Relaxed crystal structures

GaN (P63mc), relaxed in r2SCAN:
{"group": "P6_3mc", "cell": {"a": 3.181, "c": 15.571}, "sites": [["Ga", "2a", 0, 0, 0], ["Ga", "2b", "1/3", "2/3", 0.1664], ["Ga", "2b", "1/3", "2/3", 0.8332], ["N", "2a", 0, 0, 0.1251], ["N", "2b", "1/3", "2/3", 0.2917], ["N", "2b", "1/3", "2/3", 0.9584]]}
